Relaxed structures: I-42d CuBS2(101) on Fm-3m BaTe(100)

2 cells of CuBS2(101) on 2 of BaTe(100), with [010] along [011]; the film is strained by −0.2% and −3.5% in the plane and +1.3% along its normal. The learned potential PET-MAD placed the film on the substrate, for up to three pairs of terminations. DFT then relaxed up to 6 Å on each side of the interface, with the rest of the substrate held and the rest of the film rigid, and the same atoms of each slab alone.

The interface (20 B, 12 Ba, 20 Cu, 40 S and 12 Te atoms), relaxed in r2SCAN+rVV10:
104
Lattice="4.9642 0 0 0 9.9285 0 0 0 56" pbc="T T F"
Te 0.005 0.005 7.611
Te 0.005 4.969 7.611
Ba 2.488 2.485 7.69
Ba 2.488 7.449 7.69
Ba 0.006 0.006 11.091
Te 2.486 2.489 11.112
Ba 0.006 4.97 11.091
Te 2.486 7.453 11.112
Te 0 0 14.613
Ba 2.482 2.482 14.613
Te 0 4.964 14.613
Ba 2.482 7.446 14.613
Ba 0 0 18.123
Te 2.482 2.482 18.123
Ba 0 4.964 18.123
Te 2.482 7.446 18.123
Te 4.962 0.004 21.493
Ba 2.484 7.404 21.606
Ba 2.474 2.495 21.677
Te 4.958 4.935 21.776
Ba 0.031 9.892 24.868
Te 2.47 7.494 25.021
Te 2.478 2.298 25.327
Ba 4.846 5.023 25.537
Cu 3.176 8.463 27.244
Cu 1.321 2.9 27.579
S 2.393 4.947 27.749
S 4.88 9.768 27.77
Cu 3.319 1.463 27.888
Cu 0.976 6.364 28.655
S 4.51 3.151 29.076
S 2.059 8.194 29.171
B 3.221 4.597 29.406
B 0.737 9.577 29.452
S 1.81 1.227 29.82
S 4.244 6.156 29.957
B 0.803 2.72 30.494
B 3.302 7.724 30.559
S 2.046 4.133 30.852
S 4.528 9.15 30.893
Cu 3.188 0.891 31.588
Cu 0.76 5.814 31.615
S 4.825 2.354 32.16
S 2.334 7.327 32.187
Cu 3.271 3.909 32.694
Cu 0.789 8.873 32.694
S 2.074 0.592 33.518
S 4.556 5.556 33.518
B 0.828 2.016 33.824
B 3.31 6.98 33.824
S 1.829 3.549 34.376
S 4.311 8.513 34.376
B 3.311 0.115 34.931
B 0.829 5.079 34.931
S 4.556 1.541 35.232
S 2.074 6.505 35.232
Cu 3.275 3.191 36.06
Cu 0.793 8.155 36.06
S 4.836 4.709 36.583
S 2.354 9.673 36.583
Cu 0.789 1.263 37.106
Cu 3.271 6.227 37.106
S 2.074 2.91 37.931
S 4.556 7.874 37.931
B 0.828 4.334 38.237
B 3.31 9.299 38.237
S 4.311 0.903 38.789
S 1.829 5.867 38.789
B 3.311 2.433 39.344
B 0.829 7.397 39.344
S 4.556 3.86 39.645
S 2.074 8.824 39.645
Cu 0.793 0.545 40.473
Cu 3.275 5.51 40.473
S 2.354 2.063 40.996
S 4.836 7.027 40.996
Cu 0.789 3.582 41.519
Cu 3.271 8.546 41.519
S 4.556 0.265 42.344
S 2.074 5.229 42.344
B 3.31 1.689 42.65
B 0.828 6.653 42.65
S 4.311 3.221 43.202
S 1.829 8.185 43.202
B 3.311 4.768 43.746
B 0.829 9.732 43.746
S 2.063 1.231 44.049
S 4.545 6.196 44.049
Cu 0.805 2.896 44.929
Cu 3.288 7.86 44.929
S 2.366 4.443 45.391
S 4.848 9.407 45.391
Cu 3.216 0.921 45.946
Cu 0.734 5.886 45.946
S 4.468 2.599 46.742
S 1.986 7.563 46.742
B 3.297 4.15 47.073
B 0.815 9.115 47.073
B 1.083 2.307 47.597
B 3.565 7.271 47.597
S 1.839 0.641 47.751
S 4.321 5.605 47.751
S 2.024 3.663 48.395
S 4.506 8.628 48.395

The strained slab of I-42d CuBS2(101) alone (20 B, 20 Cu and 40 S atoms), relaxed in r2SCAN+rVV10:
80
Lattice="4.9642 0 0 0 9.9285 0 0 0 34.56" pbc="T T F"
S 0.187 0.03 6.873
S 2.67 4.995 6.873
Cu 0.919 3.86 7.018
Cu 3.401 8.823 7.018
Cu 3.485 1.284 7.793
Cu 1.002 6.249 7.793
S 4.494 3.146 8.442
S 2.011 8.111 8.443
B 3.242 4.616 8.668
B 0.759 9.581 8.668
S 1.806 1.175 9.239
S 4.288 6.139 9.239
B 0.828 2.715 9.831
B 3.31 7.679 9.831
S 2.055 4.148 10.125
S 4.537 9.112 10.126
Cu 3.246 0.844 10.93
Cu 0.763 5.808 10.93
S 4.821 2.356 11.471
S 2.339 7.32 11.471
Cu 3.26 3.898 11.988
Cu 0.778 8.863 11.988
S 2.064 0.581 12.813
S 4.546 5.545 12.813
B 0.818 2.005 13.119
B 3.3 6.97 13.119
S 1.819 3.538 13.671
S 4.301 8.502 13.671
B 3.301 0.104 14.226
B 0.819 5.068 14.226
S 4.545 1.531 14.527
S 2.063 6.495 14.527
Cu 3.265 3.181 15.355
Cu 0.783 8.145 15.355
S 4.825 4.698 15.877
S 2.343 9.663 15.877
Cu 0.778 1.253 16.401
Cu 3.26 6.217 16.401
S 2.064 2.9 17.226
S 4.546 7.864 17.226
B 0.818 4.324 17.532
B 3.3 9.288 17.532
S 4.301 0.892 18.084
S 1.819 5.856 18.084
B 3.301 2.422 18.639
B 0.819 7.387 18.639
S 4.545 3.849 18.94
S 2.063 8.813 18.94
Cu 0.783 0.535 19.767
Cu 3.265 5.499 19.767
S 2.343 2.053 20.29
S 4.825 7.017 20.29
Cu 0.778 3.571 20.814
Cu 3.26 8.535 20.814
S 4.546 0.254 21.639
S 2.064 5.218 21.639
B 3.3 1.678 21.945
B 0.818 6.642 21.945
S 4.301 3.211 22.497
S 1.819 8.175 22.497
B 3.301 4.757 23.041
B 0.819 9.721 23.041
S 2.052 1.221 23.344
S 4.534 6.185 23.344
Cu 0.795 2.885 24.223
Cu 3.277 7.849 24.223
S 2.355 4.432 24.686
S 4.838 9.396 24.686
Cu 3.206 0.911 25.24
Cu 0.724 5.875 25.24
S 4.457 2.589 26.037
S 1.975 7.553 26.037
B 3.287 4.14 26.368
B 0.804 9.104 26.368
B 1.073 2.296 26.892
B 3.555 7.261 26.892
S 1.828 0.63 27.046
S 4.31 5.594 27.046
S 2.013 3.653 27.69
S 4.495 8.617 27.69

The interface (20 B, 12 Ba, 20 Cu, 40 S and 12 Te atoms), relaxed in r2SCAN+rVV10:
104
Lattice="4.9642 0 0 0 9.9285 0 0 0 56" pbc="T T F"
Te 0.005 0.005 7.505
Te 0.005 4.969 7.505
Ba 2.488 2.485 7.584
Ba 2.488 7.449 7.584
Ba 0.006 0.006 10.986
Te 2.486 2.489 11.006
Ba 0.006 4.97 10.986
Te 2.486 7.453 11.006
Te 0 0 14.508
Ba 2.482 2.482 14.508
Te 0 4.964 14.508
Ba 2.482 7.446 14.508
Ba 0 0 18.018
Te 2.482 2.482 18.018
Ba 0 4.964 18.018
Te 2.482 7.446 18.018
Te 4.954 0.05 21.493
Ba 2.469 7.424 21.453
Ba 2.471 2.485 21.553
Te 4.951 4.907 21.589
Te 2.489 7.503 24.75
Ba 0.019 9.798 24.977
Ba 4.816 5.074 25.212
Te 2.243 2.55 25.558
S 4.051 0.893 27.68
S 1.511 5.917 27.799
B 2.87 2.354 27.877
S 3.855 3.966 28.322
S 1.329 8.946 28.36
B 0.573 7.285 28.577
B 0.35 0.538 29.036
B 2.837 5.381 29.043
S 1.588 1.995 29.274
S 3.943 6.975 29.369
Cu 0.261 3.616 30.083
Cu 2.754 8.683 30.134
S 4.372 0.208 30.692
S 1.877 5.1 30.7
Cu 2.784 1.732 31.146
Cu 0.319 6.687 31.128
S 4.087 3.377 32.009
S 1.592 8.349 32.017
B 2.846 4.796 32.328
B 0.353 9.784 32.326
S 1.363 1.392 32.872
S 3.845 6.356 32.872
B 0.363 2.922 33.427
B 2.845 7.886 33.427
S 1.607 4.349 33.728
S 4.09 9.313 33.728
Cu 2.809 1.035 34.556
Cu 0.327 5.999 34.556
S 4.37 2.552 35.079
S 1.887 7.517 35.079
Cu 2.805 4.071 35.602
Cu 0.323 9.035 35.602
S 1.608 0.754 36.427
S 4.09 5.718 36.427
B 0.362 2.178 36.733
B 2.844 7.142 36.733
S 1.363 3.711 37.285
S 3.845 8.675 37.285
B 2.845 0.276 37.84
B 0.363 5.241 37.84
S 4.09 1.703 38.141
S 1.607 6.667 38.141
Cu 2.809 3.353 38.969
Cu 0.327 8.317 38.969
S 4.37 4.871 39.492
S 1.887 9.835 39.492
Cu 0.323 1.425 40.016
Cu 2.805 6.389 40.016
S 1.608 3.072 40.84
S 4.09 8.036 40.84
B 0.362 4.496 41.146
B 2.844 9.46 41.146
S 3.845 1.065 41.698
S 1.363 6.029 41.698
B 2.845 2.595 42.253
B 0.363 7.559 42.253
S 4.09 4.021 42.554
S 1.607 8.986 42.554
Cu 0.327 0.707 43.382
Cu 2.809 5.672 43.382
S 1.891 2.246 43.901
S 4.373 7.21 43.901
Cu 0.312 3.755 44.428
Cu 2.794 8.72 44.428
S 4.08 0.449 45.255
S 1.598 5.413 45.255
B 2.855 1.888 45.545
B 0.373 6.853 45.545
S 3.841 3.431 46.13
S 1.359 8.396 46.13
B 2.804 4.955 46.706
B 0.322 9.919 46.706
S 1.555 1.467 46.919
S 4.037 6.431 46.919
Cu 0.579 3.335 47.559
Cu 3.061 8.299 47.559
Cu 2.954 0.763 48.336
Cu 0.472 5.728 48.336
S 2.214 4.571 48.498
S 4.696 9.535 48.498

The strained slab of I-42d CuBS2(101) alone (20 B, 20 Cu and 40 S atoms), relaxed in r2SCAN+rVV10:
80
Lattice="4.9642 0 0 0 9.9285 0 0 0 34.56" pbc="T T F"
S 4.032 0.962 6.879
S 1.552 5.926 6.88
S 3.842 3.973 7.531
S 1.361 8.938 7.531
B 3.087 2.305 7.685
B 0.606 7.269 7.685
B 0.337 0.464 8.197
B 2.821 5.429 8.198
S 1.507 2.008 8.533
S 3.99 6.973 8.533
Cu 0.265 3.681 9.313
Cu 2.747 8.645 9.313
S 4.362 0.179 9.875
S 1.88 5.143 9.875
Cu 2.787 1.724 10.337
Cu 0.305 6.689 10.338
S 4.069 3.384 11.207
S 1.587 8.348 11.207
B 2.828 4.811 11.516
B 0.345 9.775 11.516
S 1.35 1.394 12.065
S 3.832 6.359 12.065
B 0.35 2.924 12.62
B 2.832 7.889 12.62
S 1.594 4.351 12.921
S 4.077 9.315 12.921
Cu 2.796 1.037 13.749
Cu 0.314 6.001 13.749
S 4.357 2.555 14.272
S 1.875 7.519 14.272
Cu 2.792 4.073 14.796
Cu 0.309 9.037 14.796
S 1.595 0.756 15.62
S 4.077 5.72 15.62
B 0.349 2.18 15.926
B 2.831 7.144 15.926
S 1.35 3.713 16.478
S 3.832 8.677 16.478
B 2.832 0.279 17.033
B 0.35 5.243 17.033
S 4.077 1.705 17.334
S 1.594 6.67 17.334
Cu 2.796 3.356 18.162
Cu 0.314 8.32 18.162
S 4.357 4.873 18.685
S 1.875 9.837 18.685
Cu 0.309 1.427 19.209
Cu 2.792 6.392 19.209
S 1.595 3.074 20.033
S 4.077 8.039 20.033
B 0.349 4.499 20.339
B 2.831 9.463 20.339
S 3.832 1.067 20.891
S 1.35 6.031 20.891
B 2.832 2.597 21.446
B 0.35 7.561 21.446
S 4.077 4.024 21.747
S 1.594 8.988 21.747
Cu 0.314 0.71 22.575
Cu 2.796 5.674 22.575
S 1.877 2.249 23.094
S 4.36 7.213 23.094
Cu 0.299 3.758 23.621
Cu 2.781 8.722 23.621
S 4.067 0.451 24.448
S 1.585 5.415 24.448
B 2.842 1.891 24.738
B 0.36 6.855 24.738
S 3.828 3.434 25.323
S 1.345 8.398 25.323
B 2.791 4.957 25.899
B 0.309 9.921 25.899
S 1.542 1.469 26.112
S 4.024 6.434 26.112
Cu 0.566 3.337 26.752
Cu 3.048 8.301 26.752
Cu 2.941 0.766 27.529
Cu 0.459 5.73 27.529
S 2.201 4.573 27.691
S 4.683 9.537 27.691
